Relaxed surfaces of GaMgF5 (P-1)

Miller indices refer to the conventional cell with roughly a = 5.1 Å, b = 5.1 Å, c = 7.0 Å, alpha = 110.5°, beta = 110.5°, gamma = 91.1°. A slab's termination, or an adsorbate's site, needn't be the most stable one. Unless it was free, the lattice is the bulk crystal's, which may come from another functional.

A (001) slab (40 F, 8 Ga and 8 Mg atoms), relaxed in r2SCAN with the first 22 atoms held:
56
Lattice="5.1707 0 0 0.3744 10.3068 0 0 0 26.8551" pbc="T T F"
F 4.147 3.606 11.469
F 4.335 8.76 11.469
Ga 2.64 2.563 11.606
Mg 5.319 5.14 11.606
Ga 2.827 7.716 11.606
Mg 5.506 10.293 11.606
F 1.133 1.52 11.744
F 1.32 6.673 11.744
F 3.666 1.148 12.357
F 3.853 6.301 12.357
F 2.485 3.085 13.428
F 2.673 8.238 13.428
F 0.321 4.884 13.589
F 0.508 10.038 13.589
F 0.141 2.438 14.594
F 0.328 7.591 14.594
Mg 3.867 1.268 14.74
Ga 1.375 3.844 14.74
Mg 4.054 6.421 14.74
Ga 1.562 8.998 14.74
F 2.422 0.098 14.886
F 2.609 5.251 14.886
F 4.005 6.627 6.78
F 5.016 0.15 7.306
F 2.747 2.382 7.376
Ga 3.879 1.238 8.253
F 2.931 10.177 8.368
F 5.197 2.607 8.46
F 2.783 5.011 8.497
Ga 4.119 6.391 8.493
Mg 1.717 3.474 8.733
F 5.442 7.781 8.683
Mg 1.212 9.418 8.699
F 5.161 5.339 9.57
F 4.825 0.35 9.725
F 3.042 7.257 9.745
F 2.815 2.076 9.771
F 1.596 3.952 10.866
F 1.773 9.153 10.862
F 2.709 7.812 15.846
F 2.397 2.881 15.945
F 0.221 4.859 16.013
F 0.668 9.557 16.241
F 4.08 1.248 16.688
F 4.063 6.386 17.66
Mg 2.634 7.82 17.843
F 1.337 1.134 17.916
Mg 2.825 2.352 17.91
Ga 5.35 5.037 17.889
Ga 5.002 0.062 17.999
F 3.959 9.158 18.025
F 1.394 6.363 18.231
F 1.437 3.789 18.338
F 4.038 3.86 18.31
F 1.306 9.012 18.689
F 4.034 1.189 19.116

A (11-4) slab (60 F, 12 Ga and 12 Mg atoms), relaxed in r2SCAN with the first 28 atoms held:
84
Lattice="7.434 0 0 -0.0086 12.4318 0 0 0 23.8885" pbc="T T F"
F 1.86 6.153 10.835
F 0.034 8.075 10.792
F 0.233 10.559 10.816
F 5.616 12.248 10.774
Ga 0 0 11.041
Mg 3.717 0 11.041
F 3.977 3.596 11.031
Ga -0.004 6.216 11.041
Mg 3.713 6.216 11.041
F 3.449 8.836 11.05
F 5.565 6.279 11.247
F 1.81 0.183 11.307
F 7.192 1.873 11.265
F 7.391 4.357 11.289
F 3.969 1.223 12.623
F 1.917 2.912 12.581
F 5.587 9.248 12.642
F 3.761 11.17 12.599
Mg 0.01 3.096 12.848
Ga 3.727 3.096 12.848
F 0.269 6.692 12.839
Mg 0.005 9.311 12.848
Ga 3.722 9.311 12.848
F 7.175 11.931 12.857
F 5.536 3.279 13.114
F 3.485 4.968 13.072
F 3.684 7.453 13.096
F 1.858 9.375 13.054
F 5.602 6.106 6.841
F 0.086 1.804 7.062
F 1.812 6.298 7.052
F 1.905 12.373 7.11
F 0.113 4.379 7.16
F 5.601 0.059 7.255
F 3.666 3.908 7.358
Ga 7.394 6.183 7.42
F 3.852 10.219 7.413
Ga 0.052 0.034 7.479
Mg 3.73 5.917 7.518
F 7.245 7.959 7.731
F 7.399 10.694 7.76
Mg 3.733 12.126 7.817
F 3.902 7.585 8.536
Mg 0.083 3.061 8.617
F 5.642 3.125 8.988
F 1.873 9.17 8.981
F 3.716 1.341 9.114
Ga 3.784 3.278 9.13
Ga 3.685 9.349 9.084
F 0.26 0.584 9.224
F 1.905 3.236 9.217
F 7.195 5.768 9.211
Mg 7.4 9.317 9.217
F 3.865 5.251 9.338
F 5.477 9.512 9.442
F 3.409 11.24 9.566
F 0.31 4.287 14.323
F 5.675 6.016 14.446
F 7.287 10.277 14.55
F 3.466 2.512 14.665
Mg 3.752 6.21 14.672
F 3.957 9.759 14.678
F 1.813 12.291 14.672
F 0.011 1.755 14.775
Ga 0.033 6.178 14.804
Ga 7.368 12.25 14.759
F 1.845 6.358 14.907
F 5.51 12.402 14.9
Mg 3.644 0.035 15.271
F 7.25 7.942 15.353
Mg 7.419 3.401 16.072
F 3.753 4.833 16.128
F 3.907 7.569 16.158
Ga 3.674 3.061 16.409
Mg 7.422 9.61 16.371
F 7.3 5.309 16.476
Ga 3.758 9.345 16.468
F 0.052 11.619 16.531
F 5.56 3.037 16.634
F 3.605 11.148 16.729
F 3.641 1.291 16.826
F 1.813 3.155 16.778
F 1.906 9.229 16.836
F 5.55 9.422 17.048

A (001) slab (20 F, 4 Ga and 4 Mg atoms), relaxed in r2SCAN with the first 12 atoms held:
28
Lattice="5.1568 0 0 -0.1877 5.1673 0 0 0 25.7843" pbc="T T F"
F 1.123 1.469 10.856
F 1.402 4.014 11.469
Ga 2.5 2.545 11.606
Mg -0.173 5.129 11.606
F 3.597 1.077 11.744
F 3.877 3.621 12.357
F 1.984 2.372 13.428
F 0.264 0.144 13.589
F 2.716 0.052 14.594
Ga 1.265 1.234 14.74
Mg 3.75 3.818 14.74
F 4.971 2.417 14.886
F 4.662 4.872 7.188
F 2.536 2.514 7.518
Mg 0.89 0.857 8.276
F -0.068 2.491 8.266
Ga 3.683 3.743 8.301
F 2.283 4.985 8.487
F 4.735 4.9 9.642
F 3.214 2.879 9.961
F 2.264 2.308 16.018
F 0.44 0.107 16.159
F 3.656 3.971 17.584
Mg 2.481 2.469 17.916
Ga -0.086 5.126 17.972
F 4.025 1.299 18.324
F 0.99 3.682 18.417
F 1.411 1.057 18.65

A (010) slab (60 F, 12 Ga and 12 Mg atoms), relaxed in r2SCAN with the first 32 atoms held:
84
Lattice="7.2287 0 0 -3.5233 9.6932 0 0 0 28.6209" pbc="T T F"
Mg 1.834 3.71 11.927
Mg 5.449 3.71 11.927
Mg 0.073 8.556 11.927
Mg 3.687 8.556 11.927
F 0.267 2.875 12.86
F -1.495 7.722 12.86
F 3.343 0.447 13.009
F 3.41 3.104 13.028
F 1.581 5.293 13.009
F 1.648 7.95 13.028
F 0.199 0.242 13.163
F -1.562 5.089 13.163
F 5.438 1.827 13.768
F 3.677 6.674 13.768
Ga 0.006 1.715 14.31
Ga 3.62 1.715 14.31
Ga -1.756 6.562 14.31
Ga 1.858 6.562 14.31
F 1.802 1.603 14.853
F 0.04 6.45 14.853
F -0.188 3.188 15.458
F -1.949 8.035 15.458
F 3.83 0.327 15.593
F 3.897 2.984 15.612
F 2.069 5.173 15.593
F 2.136 7.83 15.612
F 6.974 0.555 15.761
F 5.212 5.402 15.761
Mg 0.03 4.567 16.694
Mg 3.644 4.567 16.694
Mg -1.732 9.414 16.694
Mg 1.883 9.414 16.694
F 3.224 6.299 7.992
F 1.145 1.639 8.057
F 0.315 4.795 8.112
F 2.132 9.683 8.156
F -2.535 8.706 8.487
F 3.445 3.652 8.654
F 0.91 7.361 8.715
Mg 2.818 8.015 8.673
F 5.931 2.502 8.775
Mg 0.495 3.144 8.994
F 3.393 0.814 9.099
F -1.772 5.929 9.252
Ga 1.589 0.488 9.4
Ga 3.688 5.235 9.388
Ga 0.101 5.944 9.53
Ga 5.196 1.04 9.597
F 1.834 5.136 10.14
F -0.148 0.554 10.293
F 1.635 2.386 10.465
F 3.388 7.331 10.46
F -0.344 4.185 10.613
F 1.447 9.199 10.733
F -1.556 9.181 10.917
F 4.944 2.072 11.099
F 3.993 4.677 11.124
F 0.003 6.806 11.106
F 2.296 1.359 17.522
F 3.714 6.318 17.515
F -0.276 8.446 17.497
F 5.273 3.943 17.704
F 2.27 3.925 17.888
F -3.167 8.939 18.008
F 5.606 1.045 18.156
F 0.329 5.793 18.161
F 0.159 2.877 18.328
F 1.883 7.988 18.481
Ga 2.044 2.391 19.024
Ga 3.616 7.179 19.091
Ga 5.651 2.942 19.221
Ga 0.029 7.888 19.233
F -1.74 7.194 19.369
F 3.848 2.617 19.522
Mg 6.745 0.287 19.627
F 1.309 0.929 19.846
Mg 0.899 5.109 19.948
F 2.807 5.762 19.906
F 0.272 9.472 19.967
F -0.976 4.417 20.134
F 1.585 3.441 20.465
F 3.402 8.328 20.509
F 6.095 1.791 20.564
F 0.493 6.824 20.629
